Relaxed structures: ZrP2O6F2

One point defect at a time was put into ZrP2O6F2: F vacancy; P vacancy; F interstitial. The perfect cell has 33 atoms. Its lattice was held, and the atoms relaxed.

ZrP2O6F2 (P-3), relaxed in r2SCAN+D3(BJ) (VASP):
{"group": "P-3", "cell": {"a": 5.46, "c": 5.703}, "sites": [["F", "2d", "1/3", "2/3", 0.5481], ["O", "6g", 0.1798, 0.8199, 0.2061], ["P", "2d", "1/3", "2/3", 0.2761], ["Zr", "1a", 0, 0, 0]]}

ZrP2O6F2 (P-3), relaxed in rev-vdW-DF2 (VASP):
{"group": "P-3", "cell": {"a": 5.489, "c": 5.813}, "sites": [["F", "2d", "1/3", "2/3", 0.5422], ["O", "6g", 0.1792, 0.8204, 0.203], ["P", "2d", "1/3", "2/3", 0.2722], ["Zr", "1a", 0, 0, 0]]}

A neutral F vacancy in ZrP2O6F2 (P-3), 33-atom cell, spin-polarized, relaxed in r2SCAN+D3(BJ) (VASP):
{"group": "R3", "cell": {"a": 9.456, "c": 17.109}, "sites": [["F", "3a", 0, 0, 0.1826], ["F", "3a", 0, 0, 0.8495], ["F", "9b", 0.0031, 0.3339, 0.8172], ["O", "9b", 0.0001, 0.4849, 0.5997], ["O", "9b", 0.0005, 0.847, 0.7354], ["O", "9b", 0.0023, 0.4889, 0.2633], ["O", "9b", 0.0026, 0.8472, 0.4023], ["O", "9b", 0.1547, 0.1519, 0.0685], ["O", "9b", 0.1554, 0.3357, 0.2637], ["P", "3a", 0, 0, 0.0919], ["P", "3a", 0, 0, 0.4284], ["P", "3a", 0, 0, 0.7588], ["P", "9b", 0.0001, 0.3325, 0.5745], ["Zr", "9b", 0.0001, 0.6666, 0.0003]]}

A neutral F vacancy in ZrP2O6F2 (P-3), 33-atom cell, spin-polarized, relaxed in rev-vdW-DF2 (VASP):
{"group": "R3", "cell": {"a": 9.508, "c": 17.44}, "sites": [["F", "3a", 0, 0, 0.1806], ["F", "3a", 0, 0, 0.8476], ["F", "9b", 0.0032, 0.3341, 0.8191], ["O", "9b", 0.0001, 0.4856, 0.6005], ["O", "9b", 0.001, 0.8466, 0.7344], ["O", "9b", 0.0021, 0.4894, 0.2641], ["O", "9b", 0.0027, 0.8468, 0.401], ["O", "9b", 0.1553, 0.1524, 0.0675], ["O", "9b", 0.156, 0.3358, 0.2647], ["P", "3a", 0, 0, 0.0906], ["P", "3a", 0, 0, 0.4276], ["P", "3a", 0, 0, 0.7576], ["P", "9b", 0, 0.3326, 0.5757], ["Zr", "9b", 0.0001, 0.6667, 0.3336]]}

A neutral P vacancy in ZrP2O6F2 (P-3), 33-atom cell, spin-polarized, relaxed in r2SCAN+D3(BJ) (VASP):
32
Lattice="-2.7299 4.7282 5.7029 -2.7299 -4.7282 5.7029 5.4597 0 5.7029" pbc="T T T"
O 0.017 -1.702 4.689
O -1.451 0.9 4.657
O 1.452 0.854 4.725
Zr -0.041 -0.026 5.831
O -1.873 -1.152 6.585
O 3.933 -0.852 6.792
O -1.225 3.874 6.805
O -2.506 -3.054 7.026
O 1.414 -0.937 7.002
O -0.056 1.654 7.045
P 2.736 -1.604 7.31
P -0.009 3.142 7.309
F -2.92 -0.753 8.265
F 2.771 1.464 8.335
F -2.66 1.798 8.343
F -0.113 -3.293 8.359
F 2.844 -1.558 8.855
F -0.053 3.265 8.856
P -0.073 -3.136 9.897
P -2.708 1.604 9.873
P 2.758 1.588 9.875
O -0.111 -1.656 10.155
O -3.989 0.888 10.202
O 2.729 3.059 10.175
O 1.233 -3.765 10.316
O -1.463 0.862 10.283
O 1.503 0.872 10.32
Zr 2.732 -4.689 11.368
Zr 0.026 -0.023 11.43
O 1.543 -1.328 12.293
O -1.436 -0.945 12.599
O 0.025 1.653 12.657

A neutral P vacancy in ZrP2O6F2 (P-3), 33-atom cell, spin-polarized, relaxed in rev-vdW-DF2 (VASP):
32
Lattice="-2.7447 4.7539 5.8134 -2.7447 -4.7539 5.8134 5.4893 0 5.8134" pbc="T T T"
O 0.02 -1.708 4.771
O -1.479 0.869 4.751
O 1.443 0.863 4.802
Zr -0.042 -0.021 5.927
O -1.749 -1.165 6.817
O 3.96 -0.852 6.933
O -1.239 3.923 6.945
O -2.769 -2.994 6.992
O 1.419 -0.936 7.105
O -0.067 1.668 7.135
P 2.745 -1.615 7.431
P -0.014 3.166 7.426
F -0.168 -3.236 8.525
F -2.827 -0.847 8.519
F 2.771 1.49 8.527
F -2.677 1.768 8.53
F 2.833 -1.585 8.997
F -0.041 3.26 8.993
P -0.067 -3.177 10.083
P -2.725 1.605 10.082
P 2.76 1.597 10.088
O 1.23 -3.886 10.43
O -0.038 -1.695 10.431
O -4.008 0.88 10.427
O 2.747 3.072 10.414
O -1.461 0.859 10.497
O 1.489 0.869 10.523
Zr 2.733 -4.691 11.613
Zr 0.01 -0.019 11.641
O 1.683 -1.188 12.567
O -1.441 -0.942 12.823
O 0.024 1.655 12.877

A neutral F interstitial in ZrP2O6F2 (P-3), 33-atom cell, spin-polarized, relaxed in r2SCAN+D3(BJ) (VASP):
{"group": "R3", "cell": {"a": 9.456, "c": 17.109}, "sites": [["F", "3a", 0, 0, 0.5412], ["F", "9b", 0.0096, 0.7067, 0.4913], ["F", "9b", 0.0209, 0.3493, 0.1786], ["O", "9b", 0.0007, 0.1727, 0.7402], ["O", "9b", 0.0051, 0.1897, 0.3884], ["O", "9b", 0.0247, 0.8417, 0.9253], ["O", "9b", 0.1167, 0.667, 0.296], ["O", "9b", 0.1566, 0.4785, 0.7333], ["O", "9b", 0.1716, 0.6832, 0.9175], ["P", "9b", 0.0008, 0.6561, 0.5779], ["P", "9b", 0.006, 0.3376, 0.4222], ["Zr", "3a", 0, 0, 0.3265], ["Zr", "3a", 0, 0, 0.6554], ["Zr", "3a", 0, 0, 0.9995]]}

A neutral F interstitial in ZrP2O6F2 (P-3), 33-atom cell, spin-polarized, relaxed in rev-vdW-DF2 (VASP):
{"group": "R3", "cell": {"a": 9.508, "c": 17.44}, "sites": [["F", "3a", 0, 0, 0.5429], ["F", "9b", 0.008, 0.7036, 0.4926], ["F", "9b", 0.018, 0.3468, 0.1768], ["O", "9b", 0.0014, 0.1724, 0.7385], ["O", "9b", 0.0056, 0.1888, 0.3888], ["O", "9b", 0.0241, 0.8424, 0.926], ["O", "9b", 0.1174, 0.6682, 0.296], ["O", "9b", 0.1563, 0.4799, 0.7319], ["O", "9b", 0.174, 0.6857, 0.9192], ["P", "9b", 0.0005, 0.6551, 0.5788], ["P", "9b", 0.0065, 0.3383, 0.4209], ["Zr", "3a", 0, 0, 0.3277], ["Zr", "3a", 0, 0, 0.6552], ["Zr", "3a", 0, 0, 0.9997]]}
